Relaxed structures: I4mm Pb2ZrTiO6(100) [perovskite (110)] on Pnma LaYO3(100)

1 cell of Pb2ZrTiO6(100) on 1 of LaYO3(100), with [010] along [001]; the film is strained by +3.2% and +2.4% in the plane and −1.6% along its normal. The learned potential PET-MAD placed the film on the substrate, for up to three pairs of terminations. DFT then relaxed up to 6 Å on each side of the interface, with the rest of the substrate held and the rest of the film rigid, and the same atoms of each slab alone.

The interface (12 La, 78 O, 14 Pb, 7 Ti, 12 Y and 7 Zr atoms), relaxed in r2SCAN+rVV10:
130
Lattice="5.8676 0 0 0 8.4871 0 0 0 50.4" pbc="T T F"
O 5.118 0.135 6.711
O 5.119 4.106 6.713
O 2.282 2.12 7.178
La 5.817 6.365 7.362
Y 3.102 0.098 7.572
Y 3.101 4.144 7.573
La 0.062 2.122 7.665
O 3.574 6.364 7.783
O 1.266 4.877 8.735
O 1.265 7.856 8.732
O 4.008 0.545 9.444
O 4.009 3.692 9.443
O 0.772 2.121 10.122
La 2.799 6.365 10.207
Y 0.029 0.01 10.526
Y 0.031 4.232 10.527
O 5.147 6.366 10.827
La 3.021 2.121 10.887
O 1.808 4.83 11.73
O 1.808 7.901 11.73
O 4.741 0.587 12.411
O 4.741 3.657 12.411
O 2.17 2.122 13.226
La 0.093 6.365 13.287
Y 2.934 0 13.589
Y 2.934 4.244 13.589
La 5.774 2.122 13.891
O 3.697 6.365 13.953
O 1.126 4.83 14.767
O 1.126 7.901 14.767
O 4.06 0.587 15.448
O 4.06 3.657 15.448
O 0.764 2.122 16.263
La 2.841 6.365 16.325
Y 0 0 16.627
Y 0 4.244 16.627
La 3.027 2.122 16.929
O 5.104 6.365 16.99
O 1.808 4.83 17.805
O 1.808 7.901 17.805
O 4.741 0.587 18.486
O 4.741 3.657 18.486
O 2.188 2.11 19.329
La 0.095 6.351 19.396
Y 2.939 4.249 19.671
Y 2.948 8.469 19.662
La 5.761 2.144 19.96
O 3.707 6.354 20.116
O 1.118 4.788 20.818
O 1.21 7.837 20.913
O 4.131 3.598 21.438
O 4.122 0.577 21.473
O 0.717 2.107 22.358
La 2.906 6.403 22.523
Y 0.018 0.002 22.666
Y 0.003 4.249 22.674
La 3.008 2.115 22.927
O 5.178 6.354 22.926
O 1.946 4.439 23.768
O 1.906 8.234 23.927
O 4.506 3.651 24.34
O 4.528 0.247 24.438
O 3.252 6.318 25.426
Ti 2.897 0.095 25.519
O 2.683 1.933 25.527
Pb 5.552 6.721 25.471
Zr 2.95 4.35 25.554
Pb 5.754 2.281 25.791
O 1.416 4.084 26.945
O 1.527 8.22 26.892
O 4.322 8.291 26.998
O 4.453 3.99 27.057
Zr 0.018 0.039 28.349
O 0.161 2.004 28.345
Pb 2.698 2.441 28.345
Ti 5.827 4.366 28.361
O 5.835 6.163 28.385
Pb 2.946 6.753 28.386
O 1.48 4.011 29.692
O 4.544 4.012 29.778
O 1.546 8.235 29.797
O 4.385 8.237 29.797
Ti 2.966 0.096 31.158
O 2.964 1.879 31.162
Pb 0.034 2.494 31.156
Zr 2.967 4.342 31.158
O 2.967 6.261 31.161
Pb 0.033 6.715 31.156
O 1.546 8.235 32.52
O 4.385 8.236 32.522
O 1.451 3.994 32.593
O 4.48 3.991 32.593
Zr 0.033 0.098 33.953
O 0.033 2.017 33.956
Pb 2.967 2.472 33.952
Ti 0.033 4.339 33.954
O 0.03 6.123 33.957
Pb 2.968 6.738 33.952
O 1.451 3.992 35.317
O 4.48 3.992 35.316
O 1.546 8.235 35.389
O 4.385 8.237 35.388
Ti 2.966 0.096 36.749
Pb 0.034 2.494 36.747
Zr 2.967 4.342 36.749
Pb 0.033 6.715 36.747
O 2.964 1.879 36.753
O 2.967 6.261 36.752
O 1.546 8.235 38.112
O 4.385 8.236 38.113
O 1.451 3.994 38.184
O 4.48 3.991 38.184
Pb 2.709 2.423 39.439
O 5.728 6.191 39.51
Pb 3.097 6.656 39.533
Zr 0.111 0.014 39.62
Ti 5.794 4.384 39.58
O 0.233 1.974 39.652
O 1.588 4.2 40.635
O 4.649 3.992 41.001
O 4.364 8.333 40.974
O 1.462 8.249 41.184
Ti 3.014 0.315 42.175
O 2.935 2.166 42.263
Pb 5.707 2.44 42.285
Zr 2.545 4.251 42.32
O 3.285 6.067 42.353
Pb 5.264 6.79 42.895
O 0.888 4.168 43.322
O 3.767 8.371 43.681

The strained slab of I4mm Pb2ZrTiO6(100) [perovskite (110)] alone (42 O, 14 Pb, 7 Ti and 7 Zr atoms), relaxed in r2SCAN+rVV10:
70
Lattice="5.8676 0 0 0 8.4871 0 0 0 33.6" pbc="T T F"
O 2.234 8.374 7.079
O 5.037 4.179 7.529
Pb 0.672 6.846 7.851
O 2.619 6.062 8.424
Pb 0.213 2.418 8.48
Zr 3.368 4.258 8.502
Ti 2.956 0.307 8.601
O 3.06 2.154 8.561
O 4.51 8.211 9.564
O 1.256 3.981 9.739
O 1.587 8.328 9.775
O 4.282 4.26 10.227
O 5.704 1.98 11.042
Zr 5.838 0.012 11.142
Ti 0.14 4.375 11.181
Pb 2.838 6.637 11.231
Pb 3.211 2.412 11.346
O 0.234 6.185 11.255
O 1.527 3.985 12.516
O 1.559 8.239 12.634
O 4.398 8.241 12.634
O 4.591 3.957 12.695
Ti 2.979 0.1 13.995
O 2.977 1.883 13.999
Pb 0.047 2.498 13.993
Zr 2.98 4.346 13.995
O 2.98 6.264 13.998
Pb 0.046 6.72 13.993
O 1.464 3.998 15.429
O 4.493 3.995 15.43
O 1.559 8.239 15.357
O 4.397 8.24 15.358
Zr 0.046 0.102 16.79
O 0.046 2.021 16.793
Pb 2.98 2.476 16.788
Ti 0.045 4.343 16.79
O 0.043 6.127 16.794
Pb 2.981 6.742 16.789
O 1.464 3.996 18.154
O 4.493 3.996 18.153
O 1.559 8.239 18.225
O 4.398 8.241 18.225
Ti 2.979 0.1 19.586
O 2.977 1.883 19.59
Pb 0.047 2.498 19.584
Zr 2.98 4.346 19.586
O 2.98 6.264 19.589
Pb 0.046 6.72 19.584
O 1.559 8.239 20.948
O 4.397 8.24 20.95
O 1.464 3.998 21.02
O 4.493 3.995 21.021
Pb 2.722 2.427 22.276
O 5.741 6.195 22.346
Ti 5.807 4.388 22.416
Pb 3.11 6.66 22.37
Zr 0.123 0.018 22.457
O 0.246 1.978 22.488
O 1.601 4.204 23.472
O 4.662 3.996 23.838
O 4.377 8.337 23.811
O 1.475 8.253 24.021
Ti 3.027 0.319 25.011
O 2.948 2.17 25.1
Pb 5.72 2.444 25.122
Zr 2.558 4.255 25.157
O 3.298 6.071 25.19
Pb 5.277 6.794 25.732
O 0.901 4.172 26.159
O 3.78 8.375 26.518
